Relaxed structures: amorphous Si85La15 oxynitride with 60% N

A learned potential made each cell by melting and quenching, and DFT then relaxed it at 0 K.

A cell of the glass, with its volume free (La6N36O23Si34), relaxed in r2SCAN+rVV10:
99
Lattice="10.7606 0 0 0 10.7606 0 0 0 10.7606" pbc="T T T"
La 8.805 1.821 0.082
N 10.652 0.293 0.36
N 5.114 4.279 0.368
O 6.26 7.454 0.353
N 2.648 0.174 0.698
Si 0.144 7.45 0.942
N 9.519 8.347 0.975
Si 3.754 1.397 1.132
Si 9.348 4.967 1.335
N 3.852 8.403 1.338
N 0.257 5.781 1.437
N 1.171 8.717 1.415
N 3.062 5.588 1.538
Si 10.41 9.763 1.479
Si 4.2 4.229 1.726
Si 5.611 8.286 1.66
Si 2.605 9.548 1.735
N 3.124 2.818 1.799
N 7.392 1.592 2.04
O 8.329 5.975 1.989
O 4.801 0.705 2.093
O 9.221 3.511 2.118
N 6.582 9.542 2.095
Si 3.565 7.001 2.429
Si 1.576 5.507 2.543
Si 6.321 0.392 2.622
N 9.784 10.111 3.017
Si 8.148 2.662 3.082
N 5.156 7.15 3.077
La 8.423 7.971 3.131
O 2.626 10.094 3.257
O 1.557 4.146 3.423
O 4.348 4.192 3.388
Si 2.953 3.23 3.526
N 2.233 6.797 3.52
O 0.821 1.159 4.024
O 7.127 3.668 3.963
Si 10.062 0.512 4.171
N 9.199 1.982 4.221
N 6.15 0.602 4.325
N 10.422 6.614 4.44
Si 5.136 7.717 4.715
O 6.578 8.546 4.846
N 3.081 2.355 4.933
Si 1.2 7.079 4.893
Si 2.647 9.755 4.859
O 7.82 6.238 5.079
N 4.254 9.198 5.06
Si 5.806 9.985 5.148
Si 7.375 4.637 5.248
N 1.311 8.727 5.19
Si 1.63 1.603 5.382
Si 9.439 5.97 5.574
Si 9.617 2.753 5.668
N 9.038 4.321 5.76
N 9.913 10.749 5.947
La 5.317 2.146 5.981
N 1.985 0.08 6.102
N 4.756 6.777 6.092
N 0.48 2.515 6.322
Si 0.544 9.801 6.293
N 1.763 6.309 6.421
N 6.23 4.41 6.47
O 8.392 2.086 6.662
O 6.217 10.375 6.697
Si 3.285 6.857 6.988
O 8.233 8.543 6.963
N 9.836 6.353 7.243
Si 5.536 5.736 7.328
Si 9.238 0.868 7.402
N 0.072 8.898 7.723
Si 7.216 9.589 7.713
O 4.148 0.866 7.823
Si 0.683 5.865 7.787
O 2.964 8.281 7.833
Si 9.395 7.888 7.903
Si 0.616 2.641 8.114
O 3.945 5.794 8.088
O 8.212 10.737 8.311
N 0.788 4.303 8.417
La 8.345 4.419 8.415
N 10.013 1.791 8.611
N 6.579 6.093 8.592
Si 1.446 8.41 8.61
O 4.283 3.351 8.685
Si 3.555 1.873 8.914
N 6.32 8.881 8.913
N 1.857 1.805 9.207
N 1.15 6.855 9.208
O 8.629 7.551 9.326
O 1.81 9.761 9.449
O 6.893 2.798 9.464
La 4.35 9.809 9.467
Si 6.938 7.443 9.577
Si 5.427 3.084 10.038
La 2.617 4.909 9.951
Si 1.347 0.398 10.305
N 4.513 1.603 10.354
O 9.196 4.415 10.569

A cell of the glass, with its volume free (La6N36O25Si35), relaxed in r2SCAN+rVV10:
102
Lattice="10.8007 0 0 0 10.8007 0 0 0 10.8007" pbc="T T T"
O 7.341 5.208 0.003
Si 1.059 6.084 0.204
O 10.032 9.89 0.248
N 3.198 8.529 0.324
N 3.412 0.42 0.44
Si 1.99 1.562 0.405
N 5.557 7.123 0.422
O 9.064 7.438 0.387
N 2.743 5.794 0.576
Si 4.452 1.797 0.7
Si 6.3 8.724 0.746
La 8.35 0.807 0.805
N 3.088 2.846 0.791
N 8.845 3.169 0.913
Si 3.886 7.075 1.015
O 0.829 1.066 1.355
Si 3.619 9.82 1.408
Si 3.03 4.358 1.499
N 5.787 2.111 1.601
N 0.125 6.001 1.642
O 7.648 9.174 1.717
Si 9.411 6.812 1.824
N 5.228 9.414 1.869
Si 8.573 3.991 2.341
O 8.41 5.648 2.291
N 4.5 4.592 2.353
La 0.545 9.85 2.492
O 1.799 4.187 2.629
N 3.692 7.158 2.731
Si 5.562 3.249 2.81
N 2.777 9.795 2.838
Si 0.358 4.887 2.988
O 9.983 3.78 3.15
N 9.135 0.06 3.238
N 9.365 7.909 3.203
Si 8.308 9.331 3.233
N 7.162 3.735 3.319
Si 4.27 5.815 3.545
O 5.223 0.375 3.61
Si 5.483 9.577 3.619
Si 3.132 8.462 3.835
N 4.543 2.839 4.269
O 5.746 5.86 4.289
N 0.186 5.842 4.391
N 7.052 9.388 4.413
Si 3.029 3.635 4.643
Si 7.109 4.896 4.591
Si 9.56 6.857 4.638
N 3.038 5.348 4.708
N 1.792 8.046 4.74
N 4.566 8.685 4.729
Si 9.774 0.613 4.765
N 0.621 0.157 4.889
Si 4.805 1.238 4.872
N 1.82 2.774 5.233
N 8.212 5.992 5.215
Si 1.616 6.418 5.178
O 3.456 0.604 5.523
Si 1.876 1.16 5.539
O 9.638 2.113 5.452
N 6.248 1.087 5.877
O 6.649 4.022 5.879
O 9.825 7.83 5.904
Si 7.219 10.365 5.936
O 8.841 10.587 5.89
La 6.01 7.381 6.188
Si 6.587 2.602 6.629
La 0.64 9.186 6.704
N 1.346 6.484 6.881
Si 9.593 2.259 7.087
O 4.271 5.777 7.147
O 1.755 0.792 7.203
N 6.712 9.501 7.325
O 8.025 2.466 7.384
N 5.275 2.93 7.698
N 0.157 3.107 7.739
Si 2.663 6.036 7.76
La 9.446 6.186 7.757
O 10.063 0.833 7.946
Si 4.373 4.383 8.053
Si 0.734 1.507 8.234
N 2.684 4.377 8.307
N 6.835 7.018 8.642
N 9.164 8.522 8.736
Si 7.411 8.684 8.742
O 2.271 9.572 8.752
La 4.585 10.485 8.759
O 3.061 7.124 8.907
Si 1.248 3.712 8.956
O 9.036 4.474 9.068
Si 5.828 3.053 9.348
N 5.28 4.676 9.492
N 1.455 2.072 9.64
Si 2.251 8.292 9.736
O 7.311 2.68 9.802
O 4.974 1.771 9.904
O 0.674 4.861 9.961
Si 6.241 6.09 9.978
N 6.598 9.544 10.063
N 0.712 7.619 10.181
Si 9.932 8.488 10.237
Si 8.265 3.955 10.358

A cell of the glass, with its volume free (La6N36O25Si35), relaxed in r2SCAN+rVV10:
102
Lattice="11.0076 0 0 0 11.0076 0 0 0 11.0076" pbc="T T T"
Si 6.476 0.752 0.092
Si 2.608 2.311 0.177
O 10.24 3.497 0.34
N 9.097 9.581 0.336
N 2.628 0.64 0.364
Si 9.289 0.222 0.495
La 0.851 9.626 0.591
O 7.935 1.087 0.829
Si 0 6.524 0.882
Si 9.033 4.375 1.04
N 1.296 5.411 1.09
O 5.788 4.174 1.168
N 3.248 9.364 1.212
N 5.316 0.475 1.401
N 9.511 5.941 1.406
Si 4.175 7.991 1.394
N 2.809 3.141 1.623
Si 3.609 10.989 1.562
O 10.431 0.395 1.712
Si 1.492 4.045 2.078
O 5.625 8.363 2.104
N 0.618 7.622 2.201
O 8.445 3.606 2.355
Si 1.849 6.465 2.393
O 3.452 6.856 2.371
O 0.254 3.219 2.698
La 4.496 4.402 2.835
Si 5.443 0.651 3.066
La 9.186 7.612 3.259
Si 10.389 0.224 3.388
N 3.713 0.365 3.354
N 2.009 5.064 3.468
N 6.524 1.856 3.554
Si 8.174 2.582 3.57
Si 5.811 8.563 3.674
O 9.887 9.76 3.684
N 9.552 1.626 3.935
O 6.19 10.276 4.003
N 0.902 0.871 4.064
Si 0.09 2.44 4.123
O 7.025 7.741 4.22
O 4.335 8.482 4.328
Si 2.46 0.415 4.667
N 7.823 3.379 5.046
Si 1.483 4.851 5.047
Si 6.312 2.642 5.103
N 4.899 3.506 5.066
N 0.415 3.566 5.376
O 1.116 6.521 5.434
O 9.567 6.589 5.611
Si 3.627 8.959 5.72
N 2.167 9.875 5.671
Si 6.353 10.497 5.699
N 3.083 1.362 5.946
O 7.763 9.845 6.035
O 6.024 1.13 6.074
N 2.674 4.787 6.328
Si 10.821 7.273 6.312
Si 4.36 4.244 6.44
N 4.856 10.03 6.38
N 3.391 7.571 6.613
N 10.558 8.998 6.61
La 9.207 4.242 6.717
Si 4.34 0.657 6.795
N 5.356 5.527 6.928
Si 2.242 6.341 7.078
Si 1.065 9.852 7.093
Si 8.984 9.669 7.151
O 9.125 0.236 7.56
O 0.632 0.4 7.6
La 1.909 2.618 7.705
O 4.462 3.221 7.745
O 7.231 3.595 7.708
N 0.624 6.63 7.734
Si 4.509 6.798 7.656
O 7.811 6.092 7.888
Si 6.537 4.971 8.061
Si 10.253 0.987 8.409
N 10.446 2.693 8.406
N 4.249 0.785 8.451
O 3.172 6.175 8.491
N 5.657 7.651 8.527
N 8.404 8.849 8.497
Si 7.43 7.51 8.612
N 1.595 9.147 8.596
Si 0.851 7.711 9.035
Si 4.744 2.251 9.103
N 5.899 5.115 9.651
La 4.198 9.605 9.66
O 3.57 2.921 9.994
N 10.177 0.885 10.149
Si 10.674 2.571 10.137
N 6.091 2.229 10.166
O 1.28 2.652 10.23
Si 5.766 6.785 10.178
N 6.531 10.312 10.22
Si 7.828 9.182 10.314
N 7.344 7.487 10.351
N 0.26 7.477 10.502
Si 6.415 3.868 10.74
O 7.997 4.147 10.825
N 4.439 7.362 10.916

A cell of the glass, with its volume free (La6N36O23Si34), relaxed in r2SCAN+rVV10:
99
Lattice="10.8713 0 0 0 10.8713 0 0 0 10.8713" pbc="T T T"
O 0.344 1.93 0.028
Si 4.733 4.112 0.064
N 4.312 0.13 0.285
Si 3.368 7.711 0.279
Si 5.674 1.048 0.387
O 8.8 1.442 0.48
Si 2.273 5.536 0.548
N 2.29 8.981 0.459
N 3.2 4.058 0.733
N 0.611 5.433 0.677
N 7.388 7.028 0.8
Si 3.21 10.187 1.214
La 10.148 3.617 1.535
N 2.902 6.7 1.687
La 0.566 8.12 1.828
O 1.936 0.159 1.886
N 6.517 1.227 1.888
Si 8.327 1.096 2.059
Si 3.119 3.423 2.314
O 8.519 10.33 2.297
Si 7.605 6.547 2.428
N 8.419 5.064 2.478
O 3.874 9.36 2.539
O 1.609 2.813 2.55
Si 1.064 1.182 2.699
O 4.029 2.149 2.735
N 10.222 1.328 2.758
O 8.236 2.483 3.1
Si 5.641 1.955 3.19
N 5.932 3.69 3.396
Si 7.621 3.973 3.446
N 3.387 4.746 3.442
Si 2.68 6.395 3.379
N 8.28 7.846 3.487
N 6.203 6.365 3.552
O 1.109 6.662 3.619
Si 8.844 9.495 3.661
Si 5.086 5.081 3.957
Si 4.231 8.912 4.044
N 10.467 9.408 4.244
N 1.168 1.011 4.415
Si 10.375 1.802 4.462
N 3.653 7.316 4.525
N 5.854 8.985 4.52
N 5.808 1.124 4.648
Si 6.9 7.625 4.597
N 10.388 3.431 4.746
O 3.523 10.035 4.95
O 8.038 10.243 4.87
O 7.801 4.32 5.076
Si 6.45 10.461 5.229
La 2.365 3.07 5.319
Si 0.355 10.562 5.266
N 4.737 5.162 5.707
Si 9.211 3.978 5.793
N 10.106 0.864 5.967
N 7.598 7.348 6.13
La 9.906 7.657 6.062
Si 4.009 6.751 6.191
Si 3.053 10.709 6.327
Si 5.277 1.385 6.359
N 1.429 9.979 6.433
N 3.541 1.408 6.474
O 1.755 4.8 6.485
Si 5.886 4.324 6.674
O 9.95 5.176 6.664
N 6.01 10.778 6.834
O 8.768 2.911 6.994
N 5.824 2.774 7.129
N 2.625 7.194 7.171
O 5.2 7.348 7.19
Si 9.978 1.846 7.347
Si 0.48 4.577 7.402
Si 6.783 6.817 7.538
Si 2.095 8.837 7.505
O 0.356 2.936 7.597
N 6.86 5.146 7.681
O 3.45 9.773 7.696
O 9.589 8.896 7.941
N 0.645 5.58 8.735
Si 1.897 6.753 8.695
O 9.548 1.325 8.824
N 1.147 8.341 8.786
La 5.579 9.798 9.029
La 7.337 3.246 9.162
N 7.159 7.356 9.179
Si 10.441 8.826 9.302
O 6.629 0.755 9.963
N 9.011 5.091 10.143
N 2.808 6.422 10.069
Si 10.564 5.78 10.153
Si 8.397 6.736 10.297
N 9.988 7.486 10.335
O 10.347 10.194 10.264
Si 10.089 0.954 10.361
N 5.705 5.242 10.4
Si 6.046 6.904 10.547
N 4.909 8.077 10.698
O 5.38 2.677 10.815

A cell of the glass, with its volume free (La6N36O25Si35), relaxed in r2SCAN+rVV10:
102
Lattice="10.823 0 0 0 10.823 0 0 0 10.823" pbc="T T T"
N 2.197 8.183 0.248
N 7.205 10.401 0.215
Si 6.569 1.109 0.579
O 8.437 4.66 0.597
O 5.129 5.657 0.633
N 6.995 7.656 0.582
N 4.664 9.409 0.557
N 0.615 0.779 0.651
Si 1.224 4.293 0.827
N 9.802 7.069 0.832
Si 6.284 9.17 0.988
Si 4.041 0.065 1.137
N 2.278 5.534 1.187
N 4.013 3.602 1.272
O 7.917 1.761 1.414
Si 3.863 5.254 1.621
N 5.315 1.09 1.748
Si 8.399 7.434 1.709
N 0.282 3.526 1.972
Si 1.103 0.15 2.163
Si 7.781 4.646 2.164
N 0.207 9.54 2.22
Si 4.883 2.672 2.296
N 2.857 10.821 2.335
La 1.579 7.479 2.374
N 6.418 3.556 2.639
O 7.764 6.17 2.59
O 6.149 9.277 2.653
Si 7.715 2.41 2.91
O 4.203 6.246 2.927
N 8.557 8.577 3.053
N 8.796 3.712 3.256
O 3.809 2.397 3.538
Si 10.596 3.965 3.532
Si 9.931 9.548 3.482
Si 2.917 1.013 3.718
N 1.185 1.086 3.701
Si 7.045 8.785 3.923
O 7.087 1.432 4.018
O 0.594 5.308 3.986
N 9.466 0.32 4.078
O 3.777 8.399 4.305
Si 4.643 6.962 4.371
N 6.32 7.368 4.672
O 10.787 8.932 4.776
Si 10.746 1.253 4.865
Si 8.054 0.516 5.047
N 3.695 0.382 5.127
N 10.606 3.024 5.166
N 7.181 9.886 5.296
O 4.049 5.968 5.475
Si 3.622 9.526 5.516
La 6.641 3.56 5.577
O 8.856 7.093 5.819
La 2.253 4.647 5.857
O 4.475 3.007 6.04
Si 7.232 6.972 6.124
N 8.371 1.586 6.242
O 2.188 9.252 6.173
Si 0.558 9.424 6.242
N 0.27 0.357 6.354
Si 3.77 1.601 6.366
O 2.222 2.118 6.551
O 4.823 9.301 6.554
Si 10.186 6.946 6.749
Si 10.127 3.823 6.792
N 6.956 5.508 6.829
N 10.759 5.393 6.854
Si 6.4 9.512 6.865
O 6.984 8.079 7.293
N 0.065 8.288 7.386
Si 0.985 1.445 7.456
O 6.476 2.386 7.701
Si 8.174 2.058 7.812
N 8.617 3.744 7.779
N 4.207 1.041 7.934
N 0.255 2.922 7.964
N 6.619 10.506 8.239
O 2.43 4.635 8.301
Si 7.724 5.191 8.287
Si 5.802 1.158 8.565
N 1.56 0.662 8.843
O 3.363 9.358 8.935
Si 3.2 0.118 8.971
Si 1.097 4.053 9.023
O 8.845 6.094 9.117
N 8.652 1.16 9.161
O 8.944 9.208 9.363
Si 7.946 10.423 9.428
O 6.504 5.371 9.451
O 4.78 7.4 9.706
La 4.349 3.739 9.788
N 5.931 1.887 10.075
La 0.229 9.109 10.135
N 0.11 4.85 10.249
Si 3.651 8.469 10.324
N 1.74 3.104 10.362
Si 1.778 1.405 10.461
Si 5.979 6.618 10.468
N 3.345 0.768 10.56
Si 9.541 5.783 10.599
La 9.756 2.478 10.811
